Relaxed structures from a DFT study of SiHCl3 adsorbed on Si-terminated TiSi(210) (axes b < c < a)

They can include metastable forms and reference structures, such as a clean host or a free molecule. Learned potentials proposed many of the starting structures, and made any amorphous part.

A slab (Cl3HSi33Ti32), relaxed in rev-vdW-DF2 with the first 36 atoms held:
69
Lattice="10.9641 0 0 -4.5495 8.8918 0 0 0 25" pbc="T T F"
Si -0.157 1.901 6
Si 4.657 3.206 6
Si -2.432 6.347 6
Si 2.382 7.652 6
Ti 2.087 3.151 6.142
Ti 6.984 4.295 6.142
Ti -0.188 7.597 6.142
Ti 4.709 8.741 6.142
Ti 1.447 0.019 6.636
Ti 6.344 1.162 6.636
Ti -0.828 4.465 6.636
Ti 4.069 5.608 6.636
Si 3.774 1.107 6.778
Si 8.588 2.413 6.778
Si 1.499 5.553 6.778
Si 6.313 6.859 6.778
Si 8.401 0.67 8.426
Si 2.251 1.975 8.426
Si 6.126 5.116 8.426
Si -0.024 6.421 8.426
Ti -0.319 1.92 8.568
Ti 4.578 3.064 8.568
Ti -2.594 6.366 8.568
Ti 2.303 7.51 8.568
Ti 7.73 3.234 9.062
Ti 1.663 4.377 9.062
Ti 5.455 7.68 9.062
Ti -0.612 8.823 9.062
Si 6.182 1.181 9.204
Si -0.907 4.322 9.204
Si 3.907 5.627 9.204
Si -3.182 8.768 9.204
Si -0.155 0.744 10.852
Si 3.72 3.885 10.852
Si -2.43 5.19 10.852
Si 1.445 8.331 10.852
Ti 8.233 0.708 11.027
Ti 2.169 1.823 11.035
Ti 5.96 5.133 11.042
Ti -0.105 6.274 11.024
Ti 5.325 2.01 11.519
Ti -0.75 3.147 11.497
Ti 3.046 6.443 11.478
Ti -3.016 7.583 11.513
Si 1.513 4.351 11.607
Si 5.359 7.559 11.648
Si -0.758 8.803 11.618
Si 7.626 3.132 11.686
Ti 3.581 3.95 13.347
Ti 1.297 8.395 13.346
Ti -0.22 0.601 13.407
Ti -2.508 5.127 13.355
Si 3.845 8.375 13.383
Si 1.312 2.751 13.476
Si 6.167 3.955 13.542
Si -0.931 7.177 13.497
Ti 2.944 0.835 13.77
Ti 0.659 5.266 13.757
Ti 5.584 6.421 13.926
Ti 7.852 1.891 13.952
Si -0.941 3.264 14.111
Si 2.899 6.323 14.116
Si 5.208 1.875 14.202
Si -3.127 7.617 14.169
H -0.211 1.352 15.055
Si 5.733 8.808 15.769
Cl 8.363 0.898 16.359
Cl 5.231 6.707 16.426
Cl 0.521 0.333 17.425

A slab (Cl3HSi33Ti32), relaxed in rev-vdW-DF2 with the first 36 atoms held:
69
Lattice="10.9641 0 0 -4.5495 8.8918 0 0 0 25" pbc="T T F"
Si -0.157 1.901 6
Si 4.657 3.206 6
Si -2.432 6.347 6
Si 2.382 7.652 6
Ti 2.087 3.151 6.142
Ti 6.984 4.295 6.142
Ti -0.188 7.597 6.142
Ti 4.709 8.741 6.142
Ti 1.447 0.019 6.636
Ti 6.344 1.162 6.636
Ti -0.828 4.465 6.636
Ti 4.069 5.608 6.636
Si 3.774 1.107 6.778
Si 8.588 2.413 6.778
Si 1.499 5.553 6.778
Si 6.313 6.859 6.778
Si 8.401 0.67 8.426
Si 2.251 1.975 8.426
Si 6.126 5.116 8.426
Si -0.024 6.421 8.426
Ti -0.319 1.92 8.568
Ti 4.578 3.064 8.568
Ti -2.594 6.366 8.568
Ti 2.303 7.51 8.568
Ti 7.73 3.234 9.062
Ti 1.663 4.377 9.062
Ti 5.455 7.68 9.062
Ti -0.612 8.823 9.062
Si 6.182 1.181 9.204
Si -0.907 4.322 9.204
Si 3.907 5.627 9.204
Si -3.182 8.768 9.204
Si -0.155 0.744 10.852
Si 3.72 3.885 10.852
Si -2.43 5.19 10.852
Si 1.445 8.331 10.852
Ti 8.236 0.675 11.021
Ti 2.186 1.821 11.025
Ti 5.952 5.118 11.045
Ti -0.112 6.279 11.043
Ti 5.329 1.999 11.508
Ti -0.736 3.152 11.481
Ti 3.049 6.463 11.488
Ti -3.006 7.589 11.511
Si 7.644 3.107 11.595
Si 5.362 7.566 11.618
Si 1.522 4.385 11.655
Si -0.755 8.804 11.686
Ti -0.197 0.597 13.344
Ti -2.458 5.039 13.347
Si 1.28 2.678 13.369
Ti 3.593 3.92 13.412
Ti 1.338 8.351 13.354
Si 6.25 3.864 13.464
Si -0.94 7.14 13.548
Si 3.933 8.361 13.499
Ti 7.87 1.877 13.75
Ti 5.577 6.305 13.754
Ti 2.924 0.831 13.956
Ti 0.694 5.203 13.951
Si -0.936 3.103 14.131
Si 2.941 6.348 14.129
Si 5.3 1.798 14.166
Si -3.208 7.561 14.177
H 4.919 4.673 14.493
Si 2.963 3.547 15.792
Cl 2.399 1.455 16.376
Cl 1.055 4.551 16.449
Cl 4.169 4.028 17.436

A slab (Cl3HSi33Ti32), relaxed in rev-vdW-DF2 with the first 36 atoms held:
69
Lattice="10.9641 0 0 -4.5495 8.8918 0 0 0 25" pbc="T T F"
Si -0.157 1.901 6
Si 4.657 3.206 6
Si -2.432 6.347 6
Si 2.382 7.652 6
Ti 2.087 3.151 6.142
Ti 6.984 4.295 6.142
Ti -0.188 7.597 6.142
Ti 4.709 8.741 6.142
Ti 1.447 0.019 6.636
Ti 6.344 1.162 6.636
Ti -0.828 4.465 6.636
Ti 4.069 5.608 6.636
Si 3.774 1.107 6.778
Si 8.588 2.413 6.778
Si 1.499 5.553 6.778
Si 6.313 6.859 6.778
Si 8.401 0.67 8.426
Si 2.251 1.975 8.426
Si 6.126 5.116 8.426
Si -0.024 6.421 8.426
Ti -0.319 1.92 8.568
Ti 4.578 3.064 8.568
Ti -2.594 6.366 8.568
Ti 2.303 7.51 8.568
Ti 7.73 3.234 9.062
Ti 1.663 4.377 9.062
Ti 5.455 7.68 9.062
Ti -0.612 8.823 9.062
Si 6.182 1.181 9.204
Si -0.907 4.322 9.204
Si 3.907 5.627 9.204
Si -3.182 8.768 9.204
Si -0.155 0.744 10.852
Si 3.72 3.885 10.852
Si -2.43 5.19 10.852
Si 1.445 8.331 10.852
Ti 8.234 0.691 11.041
Ti 2.177 1.826 11.035
Ti 5.945 5.134 11.046
Ti -0.107 6.274 11.036
Ti 5.325 2.005 11.488
Ti -0.751 3.149 11.505
Ti 3.059 6.453 11.479
Ti -3.02 7.587 11.502
Si 7.625 3.134 11.619
Si 1.521 4.362 11.628
Si -0.757 8.799 11.623
Si 5.362 7.569 11.674
Ti 1.31 8.367 13.34
Ti -0.213 0.65 13.355
Ti 3.582 3.944 13.44
Ti -2.479 5.077 13.356
Si 1.28 2.733 13.465
Si 6.203 3.895 13.499
Si -0.976 7.184 13.516
Si 3.91 8.376 13.515
Ti 2.944 0.839 13.772
Ti 7.878 1.906 13.766
Ti 0.619 5.267 13.778
Ti 5.549 6.33 13.954
Si 5.284 1.802 14.131
Si 2.853 6.349 14.069
Si -0.932 3.178 14.2
Si -3.203 7.656 14.163
H 3.178 3.377 15.126
Si 4.028 4.595 15.885
Cl 5.456 6.327 16.403
Cl 5.065 3.238 17.121
Cl 2.429 5.184 17.126

A slab (Cl3HSi33Ti32), relaxed in rev-vdW-DF2 with the first 36 atoms held:
69
Lattice="10.9641 0 0 -4.5495 8.8918 0 0 0 25" pbc="T T F"
Si -0.157 1.901 6
Si 4.657 3.206 6
Si -2.432 6.347 6
Si 2.382 7.652 6
Ti 2.087 3.151 6.142
Ti 6.984 4.295 6.142
Ti -0.188 7.597 6.142
Ti 4.709 8.741 6.142
Ti 1.447 0.019 6.636
Ti 6.344 1.162 6.636
Ti -0.828 4.465 6.636
Ti 4.069 5.608 6.636
Si 3.774 1.107 6.778
Si 8.588 2.413 6.778
Si 1.499 5.553 6.778
Si 6.313 6.859 6.778
Si 8.401 0.67 8.426
Si 2.251 1.975 8.426
Si 6.126 5.116 8.426
Si -0.024 6.421 8.426
Ti -0.319 1.92 8.568
Ti 4.578 3.064 8.568
Ti -2.594 6.366 8.568
Ti 2.303 7.51 8.568
Ti 7.73 3.234 9.062
Ti 1.663 4.377 9.062
Ti 5.455 7.68 9.062
Ti -0.612 8.823 9.062
Si 6.182 1.181 9.204
Si -0.907 4.322 9.204
Si 3.907 5.627 9.204
Si -3.182 8.768 9.204
Si -0.155 0.744 10.852
Si 3.72 3.885 10.852
Si -2.43 5.19 10.852
Si 1.445 8.331 10.852
Ti 8.23 0.693 11.032
Ti 2.189 1.81 10.99
Ti 5.954 5.137 11.032
Ti -0.117 6.284 11.02
Ti 5.314 1.994 11.505
Ti -0.744 3.156 11.507
Ti 3.053 6.461 11.495
Ti -3.013 7.582 11.473
Si 7.611 3.123 11.622
Si 1.524 4.383 11.59
Si 5.357 7.585 11.627
Si -0.761 8.8 11.678
Si 1.3 2.711 13.255
Ti -2.468 5.016 13.337
Ti -0.145 0.599 13.449
Ti 3.549 3.913 13.439
Ti 1.332 8.359 13.353
Si 6.16 3.885 13.524
Si -0.951 7.144 13.533
Si 3.927 8.367 13.536
Ti 5.543 6.307 13.748
Ti 7.819 1.884 13.77
Ti 0.651 5.22 13.792
Ti 2.833 0.78 13.907
Si 2.943 6.307 14.123
Si -3.215 7.42 14.078
Si 5.2 1.793 14.171
Si -0.953 3.122 14.183
H 0.801 5.497 15.682
Cl 1.275 1.015 15.77
Si 1.02 3.909 15.878
Cl 3.051 3.789 16.5
Cl -0.026 3.644 17.65

A slab (Cl3HSi33Ti32), relaxed in rev-vdW-DF2 with the first 36 atoms held:
69
Lattice="10.9641 0 0 -4.5495 8.8918 0 0 0 25" pbc="T T F"
Si -0.157 1.901 6
Si 4.657 3.206 6
Si -2.432 6.347 6
Si 2.382 7.652 6
Ti 2.087 3.151 6.142
Ti 6.984 4.295 6.142
Ti -0.188 7.597 6.142
Ti 4.709 8.741 6.142
Ti 1.447 0.019 6.636
Ti 6.344 1.162 6.636
Ti -0.828 4.465 6.636
Ti 4.069 5.608 6.636
Si 3.774 1.107 6.778
Si 8.588 2.413 6.778
Si 1.499 5.553 6.778
Si 6.313 6.859 6.778
Si 8.401 0.67 8.426
Si 2.251 1.975 8.426
Si 6.126 5.116 8.426
Si -0.024 6.421 8.426
Ti -0.319 1.92 8.568
Ti 4.578 3.064 8.568
Ti -2.594 6.366 8.568
Ti 2.303 7.51 8.568
Ti 7.73 3.234 9.062
Ti 1.663 4.377 9.062
Ti 5.455 7.68 9.062
Ti -0.612 8.823 9.062
Si 6.182 1.181 9.204
Si -0.907 4.322 9.204
Si 3.907 5.627 9.204
Si -3.182 8.768 9.204
Si -0.155 0.744 10.852
Si 3.72 3.885 10.852
Si -2.43 5.19 10.852
Si 1.445 8.331 10.852
Ti 8.232 0.687 11.015
Ti 2.162 1.84 11.043
Ti 5.969 5.131 11.03
Ti -0.106 6.28 11.023
Ti 5.331 2.023 11.44
Ti -0.724 3.142 11.506
Ti 3.057 6.459 11.501
Ti -3.009 7.592 11.506
Si 5.362 7.573 11.614
Si 7.649 3.113 11.667
Si 1.518 4.383 11.706
Si -0.758 8.825 11.666
Ti 3.626 3.934 13.348
Ti 1.328 8.368 13.342
Ti -0.166 0.602 13.353
Ti -2.451 5.054 13.354
Si 1.35 2.699 13.536
Si 6.212 3.951 13.507
Si -0.954 7.14 13.457
Si 3.929 8.369 13.468
Ti 5.596 6.358 13.768
Ti 2.976 0.771 13.986
Si 5.197 1.905 13.974
Ti 7.822 1.876 13.958
Si -0.931 3.079 14.142
Ti 0.65 5.26 14.095
Si 3.017 6.298 14.151
Si -3.183 7.563 14.185
Si 1.247 8.666 15.82
Cl 0.378 5.306 16.332
Cl 7.274 1.452 16.41
Cl 3.726 0.475 16.477
H 1.519 7.906 17.083
